Relaxed structures: Fd-3m La2Sn2O7(100) on Fm-3m CaO(100)

1 cell of La2Sn2O7(100) on 5 of CaO(100), with [01-1] along [01-3]; the film is strained by +0.1% and +0.1% in the plane and +0.0% along its normal. The learned potential PET-MAD placed the film on the substrate, for up to three pairs of terminations. DFT then relaxed up to 6 Å on each side of the interface, with the rest of the substrate held and the rest of the film rigid, and the same atoms of each slab alone.

The interface (40 Ca, 14 La, 89 O and 14 Sn atoms), relaxed in r2SCAN+rVV10:
157
Lattice="3.3892 6.7783 0 -6.7783 3.3892 0 0 0 50.4" pbc="T T F"
Ca -1.694 1.692 6.687
O -3.39 3.386 6.718
O -0.001 3.386 6.718
Ca -5.083 5.081 6.687
Ca -1.694 5.081 6.687
Ca 1.696 5.081 6.687
O -3.39 6.775 6.718
O -0.001 6.775 6.718
O 3.389 6.775 6.718
Ca -1.694 8.47 6.687
O -1.695 1.694 9.063
Ca -6.778 3.388 9.053
Ca -3.389 3.388 9.053
Ca 0.001 3.388 9.053
O -5.085 5.084 9.063
O -1.695 5.084 9.063
O 1.694 5.084 9.063
Ca -3.389 6.777 9.053
Ca 0.001 6.777 9.053
O -1.695 8.473 9.063
O 0 0 11.445
Ca -1.695 1.695 11.445
O -3.389 3.389 11.445
O 0 3.389 11.445
Ca -5.084 5.084 11.445
Ca -1.695 5.084 11.445
Ca 1.695 5.084 11.445
O -3.389 6.778 11.445
O 0 6.778 11.445
Ca -1.695 8.473 11.445
Ca 0 0 13.842
O -1.695 1.695 13.842
Ca -3.389 3.389 13.842
Ca 0 3.389 13.842
O -5.084 5.084 13.842
O -1.695 5.084 13.842
O 1.695 5.084 13.842
Ca -3.389 6.778 13.842
Ca 0 6.778 13.842
O -1.695 8.473 13.842
O 0 0 16.238
Ca -1.695 1.695 16.238
O -3.389 3.389 16.238
O 0 3.389 16.238
Ca -5.084 5.084 16.238
Ca -1.695 5.084 16.238
Ca 1.695 5.084 16.238
O -3.389 6.778 16.238
O 0 6.778 16.238
Ca -1.695 8.473 16.238
Ca 0 0 18.635
O -1.695 1.695 18.635
Ca -3.389 3.389 18.635
Ca 0 3.389 18.635
O -5.084 5.084 18.635
O -1.695 5.084 18.635
O 1.695 5.084 18.635
Ca -3.389 6.778 18.635
Ca 0 6.778 18.635
O -1.695 8.473 18.635
O -3.381 3.397 20.901
Ca -1.684 1.768 20.997
O 0.034 3.4 21.045
Ca 1.732 5.054 21.017
O -3.425 6.745 20.951
O 0.001 6.795 20.966
Ca -1.737 8.504 21.022
O -0.001 0.003 21.057
Ca -4.994 5.031 21.065
Ca -1.789 5.104 21.125
Ca -0.025 7.106 23.102
Ca 0.057 3.438 23.253
O -1.527 1.642 23.38
O -1.868 8.332 23.362
Ca -3.446 9.991 23.401
O 1.56 5.182 23.557
O -1.379 5.207 23.706
O -5.209 5.096 23.788
Ca -3.033 6.747 24.361
Ca -2.105 2.728 25.258
La 0.295 5.706 25.642
Sn -5.264 4.555 25.673
O -6.672 3.338 26.239
O -3.739 3.588 26.393
O -1.74 6.721 26.412
O -0.678 3.8 26.589
O -4.774 6.181 26.609
O 0.964 7.807 26.674
O 1.52 5.236 27.522
La -1.042 8.486 27.889
La -2.672 5.265 27.973
Sn 2.326 6.974 28.026
Sn 0.7 3.52 28.106
O -0.112 1.8 28.826
O -3.566 3.482 29.254
O -3.132 9.316 29.259
O -0.606 4.509 29.351
O -4.527 6.458 29.359
O 0.812 7.365 29.369
O -1.862 6.916 29.784
La -1.903 2.683 30.672
La -5.222 4.333 30.66
Sn -0.173 6.073 30.67
Sn -3.55 7.769 30.651
O 1.529 5.221 31.505
O -0.164 1.83 31.984
O -1.163 4.83 31.986
O -3.946 6.216 31.98
O 0.226 7.615 31.981
O -2.559 9.002 31.985
O -3.556 3.525 32.462
La 0.681 3.526 33.32
Sn -2.708 5.22 33.321
La 2.377 6.914 33.321
Sn -1.013 8.61 33.321
O -1.858 6.914 34.18
O -2.856 1.44 34.655
O -5.641 2.826 34.661
O -1.468 4.225 34.66
O 1.53 5.219 34.658
O -4.253 5.612 34.656
O -0.165 1.833 35.136
Sn -1.861 2.679 35.995
Sn -5.25 4.374 35.996
La -0.165 6.067 35.995
La -3.553 7.761 35.996
O -3.555 3.527 36.855
O -2.251 1.133 37.33
O -6.246 3.135 37.336
O -0.865 3.918 37.336
O -4.858 5.921 37.331
O -1.858 6.914 37.335
O 1.528 5.22 37.812
Sn 0.673 3.511 38.696
La -2.727 5.187 38.731
Sn 2.388 6.937 38.673
La -0.996 8.644 38.707
O -0.165 1.834 39.567
O 0.808 7.336 39.927
O -3.124 9.3 39.925
O -0.601 4.546 39.955
O -4.512 6.501 39.954
O -3.562 3.513 40.124
O -1.853 6.931 40.445
Sn -0.162 6.09 41.246
Sn -3.541 7.778 41.248
La -1.865 2.6 41.589
La -5.312 4.316 41.59
O 1.492 5.149 41.889
O 0.415 7.47 42.634
O -2.785 9.071 42.635
O -1.086 4.898 42.671
O -3.936 6.325 42.677
O -0.316 1.531 42.923
O -3.557 3.516 43.158
Sn -2.721 5.191 43.715
La 2.14 6.45 43.687

The strained slab of Fd-3m La2Sn2O7(100) alone (14 La, 49 O and 14 Sn atoms), relaxed in r2SCAN+rVV10:
77
Lattice="3.3892 6.7783 0 -6.7783 3.3892 0 0 0 32" pbc="T T F"
La 0.283 5.847 6.937
Sn -5.576 4.539 7.54
O -5.068 6.38 7.535
O -3.357 9.809 7.533
O -3.867 3.683 7.801
O -1.532 6.754 7.772
O -0.796 4.105 8.041
O 1.028 7.755 8.042
O 1.464 5.256 8.8
La -2.566 5.202 9.145
La -0.912 8.511 9.147
Sn 0.669 3.588 9.365
Sn 2.322 6.892 9.366
O 0.359 1.571 9.538
O -3.525 3.514 10.628
O -4.552 6.5 10.628
O -3.14 9.321 10.629
O -0.564 4.381 10.774
O 0.947 7.403 10.774
O -1.814 6.894 11.098
La -5.205 4.353 11.933
Sn -0.154 6.065 11.998
Sn -3.53 7.752 11.956
La -1.963 2.733 12.099
O 1.532 5.221 12.834
O -0.16 1.83 13.314
O -1.159 4.83 13.315
O -3.943 6.216 13.31
O 0.229 7.615 13.31
O -2.556 9.002 13.315
O -3.552 3.525 13.791
La 0.684 3.526 14.65
Sn -2.705 5.22 14.65
La 2.38 6.914 14.65
Sn -1.01 8.61 14.651
O -1.855 6.914 15.51
O -2.853 1.44 15.985
O -5.637 2.826 15.991
O -1.465 4.226 15.99
O 1.533 5.219 15.988
O -4.249 5.612 15.986
O -0.162 1.833 16.466
Sn -1.858 2.679 17.325
Sn -5.247 4.374 17.326
La -0.162 6.067 17.325
La -3.55 7.761 17.326
O -3.552 3.527 18.185
O -2.248 1.133 18.66
O -6.243 3.135 18.666
O -0.861 3.918 18.666
O -4.854 5.921 18.661
O -1.855 6.914 18.665
O 1.531 5.22 19.142
Sn 0.676 3.511 20.025
Sn 2.391 6.937 20.003
La -0.993 8.644 20.037
La -2.724 5.187 20.061
O -0.161 1.834 20.896
O -0.597 4.546 21.285
O -4.509 6.501 21.284
O 0.811 7.336 21.257
O -3.121 9.3 21.255
O -3.559 3.513 21.454
O -1.849 6.931 21.775
Sn -0.159 6.09 22.576
Sn -3.538 7.778 22.578
La -1.862 2.6 22.918
La -5.308 4.316 22.92
O 1.495 5.149 23.219
O -1.083 4.898 24.001
O -3.933 6.325 24.006
O 0.418 7.47 23.963
O -2.782 9.071 23.965
O -0.312 1.531 24.253
O -3.554 3.516 24.488
Sn -2.718 5.191 25.044
La 2.143 6.45 25.017

The interface (40 Ca, 14 La, 89 O and 14 Sn atoms), relaxed in r2SCAN+rVV10:
157
Lattice="3.3892 6.7783 0 -6.7783 3.3892 0 0 0 53.76" pbc="T T F"
Ca -1.694 1.692 6.995
O -3.39 3.386 7.026
O -0.001 3.386 7.026
Ca -5.083 5.081 6.995
Ca -1.694 5.081 6.995
Ca 1.696 5.081 6.995
O -3.39 6.775 7.026
O -0.001 6.775 7.026
O 3.389 6.775 7.026
Ca -1.694 8.47 6.995
O -1.695 1.694 9.371
Ca -6.778 3.388 9.361
Ca -3.389 3.388 9.361
Ca 0.001 3.388 9.361
O -5.085 5.084 9.371
O -1.695 5.084 9.371
O 1.694 5.084 9.371
Ca -3.389 6.777 9.361
Ca 0.001 6.777 9.361
O -1.695 8.473 9.371
O 0 0 11.753
Ca -1.695 1.695 11.753
O -3.389 3.389 11.753
O 0 3.389 11.753
Ca -5.084 5.084 11.753
Ca -1.695 5.084 11.753
Ca 1.695 5.084 11.753
O -3.389 6.778 11.753
O 0 6.778 11.753
Ca -1.695 8.473 11.753
Ca 0 0 14.15
O -1.695 1.695 14.15
Ca -3.389 3.389 14.15
Ca 0 3.389 14.15
O -5.084 5.084 14.15
O -1.695 5.084 14.15
O 1.695 5.084 14.15
Ca -3.389 6.778 14.15
Ca 0 6.778 14.15
O -1.695 8.473 14.15
O 0 0 16.546
Ca -1.695 1.695 16.546
O -3.389 3.389 16.546
O 0 3.389 16.546
Ca -5.084 5.084 16.546
Ca -1.695 5.084 16.546
Ca 1.695 5.084 16.546
O -3.389 6.778 16.546
O 0 6.778 16.546
Ca -1.695 8.473 16.546
Ca 0 0 18.943
O -1.695 1.695 18.943
Ca -3.389 3.389 18.943
Ca 0 3.389 18.943
O -5.084 5.084 18.943
O -1.695 5.084 18.943
O 1.695 5.084 18.943
Ca -3.389 6.778 18.943
Ca 0 6.778 18.943
O -1.695 8.473 18.943
Ca -1.682 1.68 21.326
O -6.751 3.413 21.326
O -3.407 3.411 21.342
Ca -5.087 5.082 21.308
Ca -1.695 5.097 21.342
Ca 1.7 5.086 21.321
O -3.413 6.748 21.346
O -0.012 6.783 21.321
Ca -1.713 8.464 21.337
O 0.017 3.363 21.36
O -1.696 1.729 23.628
Ca -3.353 3.329 23.641
O 1.628 5.111 23.562
O -1.657 8.455 23.645
Ca -0.011 3.443 23.72
O -1.701 5.061 23.685
Ca 0.008 6.779 23.692
Ca 3.33 6.744 23.787
Ca -3.373 6.823 23.799
O -5.059 5.005 24.162
O -4.134 7.019 25.949
O -6.7 3.377 26.051
La -5.014 4.909 26.605
Sn -3.694 8.534 27.082
O 0.236 2.345 28.232
O 1.536 5.873 28.179
O -2.242 9.472 28.289
O -3.706 6.971 28.515
O -3.383 4.17 28.885
La -0.807 0.772 29.462
La 0.847 4.08 29.545
Sn -4.341 2.593 29.775
Sn -2.731 5.861 29.806
O -1.644 7.52 30.508
O -2.719 2.075 30.876
O -1.349 4.864 30.916
O -5.594 3.506 31.036
O 1.655 5.881 31
O -4.193 6.274 31.101
O -0.09 2.48 31.507
Sn -1.758 3.318 32.317
La -0.041 6.705 32.283
La -3.507 8.433 32.35
Sn -5.21 5.037 32.381
O -3.473 4.172 33.186
O -2.169 1.778 33.661
O -6.164 3.78 33.667
O -0.782 4.564 33.667
O -4.775 6.566 33.662
O -1.776 7.559 33.666
O 1.611 5.865 34.143
Sn -0.931 0.781 35.002
La -4.32 2.476 35.002
Sn 0.764 4.171 35.002
La -2.625 5.865 35.002
O -0.081 2.475 35.861
O -3.472 4.17 36.34
O -0.474 5.165 36.342
O -4.469 7.169 36.337
O 0.913 7.952 36.338
O -3.08 9.954 36.341
O -1.778 7.562 36.817
La -1.777 3.323 37.677
La -5.166 5.018 37.676
Sn -0.084 6.713 37.677
Sn -3.474 8.408 37.676
O 1.611 5.866 38.536
O -0.081 2.475 39.016
O -1.08 5.475 39.017
O -3.864 6.862 39.012
O 0.308 8.261 39.012
O -2.477 9.647 39.017
O -3.473 4.17 39.493
La 0.781 4.203 40.334
Sn -2.603 5.909 40.301
La -0.949 0.747 40.394
Sn -4.33 2.459 40.368
O -1.774 7.568 41.173
O -1.36 4.903 41.603
O -4.153 6.298 41.606
O 1.597 5.839 41.688
O -2.803 2.047 41.799
O -5.575 3.433 41.802
O -0.138 2.368 42.159
Sn -1.801 3.432 42.886
Sn -5.068 5.065 42.888
La -0.164 6.598 43.191
La -3.517 8.277 43.194
O -3.499 4.118 43.823
O -0.757 4.362 44.273
O -4.949 6.454 44.278
O -1.965 7.189 44.411
O 1.626 5.897 44.562
Sn 0.87 4.392 45.744
La -2.739 5.656 45.92
O -0.652 5.108 46.756
O -4.419 7.004 46.758

The strained slab of Fd-3m La2Sn2O7(100) alone (14 La, 49 O and 14 Sn atoms), relaxed in r2SCAN+rVV10:
77
Lattice="3.3892 6.7783 0 -6.7783 3.3892 0 0 0 34.56" pbc="T T F"
O -6.329 3.236 6.875
O -4.456 6.989 6.877
La -4.966 4.903 7.732
Sn -3.71 8.51 7.869
O 1.578 5.867 9.055
O 0.25 2.295 9.213
O -3.664 6.872 9.342
O -2.371 9.46 9.343
O -3.445 4.144 9.831
La -0.812 0.723 10.433
La 0.868 4.089 10.432
Sn -4.384 2.566 10.74
Sn -2.746 5.84 10.74
O -1.673 7.494 11.467
O -2.749 2.058 11.826
O -1.359 4.837 11.827
O 1.627 5.843 11.934
O -5.606 3.486 12.018
O -4.215 6.266 12.018
O -0.104 2.473 12.444
Sn -1.773 3.306 13.249
La -0.059 6.687 13.229
Sn -5.225 5.033 13.321
La -3.523 8.415 13.296
O -3.486 4.163 14.125
O -2.182 1.769 14.601
O -6.177 3.772 14.606
O -0.795 4.555 14.606
O -4.788 6.557 14.601
O -1.789 7.55 14.605
O 1.597 5.856 15.082
Sn -0.944 0.773 15.941
La -4.333 2.468 15.941
Sn 0.751 4.163 15.942
La -2.638 5.856 15.941
O -0.094 2.467 16.801
O -3.485 4.161 17.279
O -0.488 5.157 17.282
O -4.482 7.16 17.276
O 0.9 7.943 17.277
O -3.094 9.946 17.281
O -1.791 7.553 17.757
La -1.79 3.314 18.617
La -5.179 5.009 18.616
Sn -0.097 6.705 18.616
Sn -3.487 8.399 18.616
O 1.598 5.858 19.476
O -0.095 2.467 19.956
O -1.093 5.466 19.957
O -3.877 6.853 19.951
O 0.295 8.252 19.952
O -2.49 9.639 19.957
O -3.486 4.162 20.433
Sn -2.617 5.9 21.241
La -0.962 0.738 21.333
Sn -4.343 2.451 21.308
La 0.768 4.194 21.273
O -1.787 7.559 22.112
O -1.374 4.894 22.542
O -4.166 6.29 22.545
O 1.584 5.831 22.627
O -2.816 2.038 22.738
O -5.588 3.425 22.742
O -0.151 2.36 23.099
Sn -1.814 3.424 23.826
Sn -5.081 5.057 23.828
La -0.177 6.589 24.131
La -3.53 8.268 24.134
O -3.512 4.109 24.763
O -0.77 4.353 25.212
O -4.962 6.445 25.218
O -1.978 7.181 25.351
O 1.613 5.888 25.502
Sn 0.857 4.383 26.684
La -2.752 5.647 26.86
O -0.665 5.099 27.695
O -4.432 6.995 27.697

The interface (40 Ca, 14 La, 89 O and 14 Sn atoms), relaxed in r2SCAN+rVV10:
157
Lattice="3.3892 6.7783 0 -6.7783 3.3892 0 0 0 53.76" pbc="T T F"
Ca -1.694 1.692 7.212
O -3.39 3.386 7.242
O -0.001 3.386 7.242
Ca -5.083 5.081 7.212
Ca -1.694 5.081 7.212
Ca 1.696 5.081 7.212
O -3.39 6.775 7.242
O -0.001 6.775 7.242
O 3.389 6.775 7.242
Ca -1.694 8.47 7.212
O -1.695 1.694 9.587
Ca -6.778 3.388 9.577
Ca -3.389 3.388 9.577
Ca 0.001 3.388 9.577
O -5.085 5.084 9.587
O -1.695 5.084 9.587
O 1.694 5.084 9.587
Ca -3.389 6.777 9.577
Ca 0.001 6.777 9.577
O -1.695 8.473 9.587
O 0 0 11.969
Ca -1.695 1.695 11.969
O -3.389 3.389 11.969
O 0 3.389 11.969
Ca -5.084 5.084 11.969
Ca -1.695 5.084 11.969
Ca 1.695 5.084 11.969
O -3.389 6.778 11.969
O 0 6.778 11.969
Ca -1.695 8.473 11.969
Ca 0 0 14.366
O -1.695 1.695 14.366
Ca -3.389 3.389 14.366
Ca 0 3.389 14.366
O -5.084 5.084 14.366
O -1.695 5.084 14.366
O 1.695 5.084 14.366
Ca -3.389 6.778 14.366
Ca 0 6.778 14.366
O -1.695 8.473 14.366
O 0 0 16.762
Ca -1.695 1.695 16.762
O -3.389 3.389 16.762
O 0 3.389 16.762
Ca -5.084 5.084 16.762
Ca -1.695 5.084 16.762
Ca 1.695 5.084 16.762
O -3.389 6.778 16.762
O 0 6.778 16.762
Ca -1.695 8.473 16.762
Ca 0 0 19.159
O -1.695 1.695 19.159
Ca -3.389 3.389 19.159
Ca 0 3.389 19.159
O -5.084 5.084 19.159
O -1.695 5.084 19.159
O 1.695 5.084 19.159
Ca -3.389 6.778 19.159
Ca 0 6.778 19.159
O -1.695 8.473 19.159
Ca -1.701 1.693 21.55
O -3.367 3.369 21.541
O 0.021 3.414 21.513
Ca -5.063 5.072 21.519
Ca -1.707 5.086 21.546
Ca 1.7 5.094 21.528
O -3.406 6.813 21.574
O 0.018 6.763 21.581
O 3.367 6.759 21.567
Ca -1.692 8.482 21.564
O -5.004 5.026 23.739
Ca -0.043 3.372 23.845
O -1.699 1.671 23.898
Ca -6.705 3.438 23.938
O -1.689 5.106 23.855
Ca -0.05 6.836 23.944
O -1.711 8.47 23.883
Ca -3.382 3.397 23.997
Ca -3.388 6.716 23.957
O 1.717 5.18 24.348
O 0.471 3.027 25.91
La 1.372 4.996 26.86
Sn -0.558 2.1 27.217
O -2.394 2.543 27.683
O 2.975 6.978 27.706
O -0.3 6.153 27.862
O -3.989 5.197 28.214
O 0.195 3.388 28.51
O -3.996 8.009 28.779
La -1.941 4.724 29.016
La 0.051 7.866 29.385
Sn -4.898 6.303 29.59
Sn -3.314 9.693 29.608
O -5.84 4.573 30.383
O -2.429 2.948 30.64
O 1.871 6.787 30.694
O -1.935 8.68 30.67
O -3.34 5.899 30.847
O 0.798 3.86 31.008
O -0.696 6.343 31.28
La -0.697 2.227 32.063
La -4.022 3.807 32.116
Sn 0.978 5.518 32.148
Sn -2.366 7.175 32.144
O -4.075 8.058 32.974
O -2.771 5.665 33.449
O 1.401 7.064 33.45
O 0.012 4.278 33.455
O -5.767 4.667 33.453
O -1.384 8.45 33.454
O -2.381 2.973 33.931
Sn -1.533 4.668 34.79
La -4.922 6.363 34.789
Sn 0.162 8.058 34.79
La -3.227 9.752 34.79
O -0.683 6.362 35.649
O -1.682 0.888 36.124
O -4.466 2.274 36.13
O -0.293 3.674 36.129
O -3.078 5.06 36.125
O -4.074 8.056 36.127
O -5.769 4.67 36.605
Sn -0.687 2.127 37.464
Sn -4.075 3.822 37.465
La 1.01 5.515 37.464
La -2.379 7.209 37.465
O -2.381 2.975 38.324
O -1.077 0.581 38.8
O -5.072 2.584 38.805
O 0.31 3.366 38.805
O -3.683 5.369 38.8
O -0.684 6.362 38.804
O -4.075 8.057 39.281
La -1.566 4.625 40.133
Sn -4.921 6.332 40.115
Sn -3.207 9.767 40.119
La 0.114 8.136 40.185
O -5.763 4.664 40.967
O -2.049 8.586 41.295
O -3.369 5.889 41.383
O -2.318 2.974 41.582
O 0.624 3.893 41.615
O 2.084 6.861 41.568
O -0.581 6.338 41.871
Sn 1.094 5.541 42.691
Sn -2.378 7.118 42.662
La -0.495 2.028 42.868
La -3.787 4.039 43.204
O -4.091 8.005 43.494
O -1.384 8.45 43.861
O -2.48 5.658 43.998
O -5.96 4.173 44.326
O -2.162 2.549 44.498
O 1.072 6.358 44.603
Sn 0.014 7.945 45.185
La -3.144 9.117 45.352
O -1.268 8.361 46.568

The strained slab of Fd-3m La2Sn2O7(100) alone (14 La, 49 O and 14 Sn atoms), relaxed in r2SCAN+rVV10:
77
Lattice="3.3892 6.7783 0 -6.7783 3.3892 0 0 0 34.56" pbc="T T F"
O 0.282 3.216 6.834
La 1.332 4.974 8.049
Sn -0.482 2.126 8.225
O -0.372 0.229 8.812
O -2.275 2.506 8.913
O -0.239 6.105 9.081
O -3.913 5.178 9.416
O 0.321 3.369 9.545
O -4.031 8.04 9.915
La -1.88 4.674 10.201
La 0.086 7.887 10.547
Sn -4.862 6.297 10.747
Sn -3.301 9.727 10.724
O -5.834 4.593 11.541
O -2.416 2.946 11.826
O -1.938 8.693 11.799
O 1.898 6.796 11.851
O -3.326 5.911 12.02
O 0.771 3.883 12.11
O -0.678 6.364 12.442
La -0.687 2.219 13.233
La -4.015 3.814 13.275
Sn 0.991 5.519 13.291
Sn -2.352 7.188 13.296
O -4.064 8.064 14.128
O 0.023 4.283 14.609
O -5.756 4.673 14.608
O -2.76 5.67 14.604
O 1.412 7.069 14.604
O -1.373 8.456 14.609
O -2.37 2.979 15.085
Sn -1.522 4.673 15.944
La -4.912 6.368 15.944
Sn 0.173 8.063 15.945
La -3.216 9.757 15.944
O -0.672 6.367 16.804
O -1.671 0.893 17.279
O -4.455 2.279 17.284
O -0.282 3.679 17.284
O -3.067 5.065 17.28
O -4.063 8.062 17.282
O -5.758 4.676 17.76
Sn -0.676 2.132 18.619
Sn -4.065 3.827 18.619
La 1.021 5.521 18.619
La -2.368 7.215 18.619
O -2.37 2.98 19.479
O -1.066 0.586 19.954
O -5.061 2.589 19.96
O 0.321 3.372 19.959
O -3.672 5.374 19.955
O -0.673 6.367 19.958
O -4.065 8.062 20.435
La -1.555 4.631 21.287
Sn -4.91 6.337 21.269
La 0.125 8.142 21.34
Sn -3.196 9.772 21.273
O -5.752 4.669 22.122
O -2.038 8.591 22.45
O -3.358 5.894 22.537
O -2.307 2.979 22.737
O 2.095 6.866 22.722
O 0.635 3.899 22.77
O -0.57 6.344 23.026
Sn 1.104 5.546 23.846
Sn -2.367 7.124 23.817
La -0.484 2.034 24.023
La -3.776 4.045 24.359
O -4.08 8.01 24.649
O -1.373 8.455 25.015
O -2.469 5.663 25.152
O -5.949 4.178 25.48
O -2.151 2.554 25.653
O 1.083 6.364 25.758
Sn 0.025 7.951 26.339
La -3.133 9.122 26.506
O -1.257 8.366 27.723
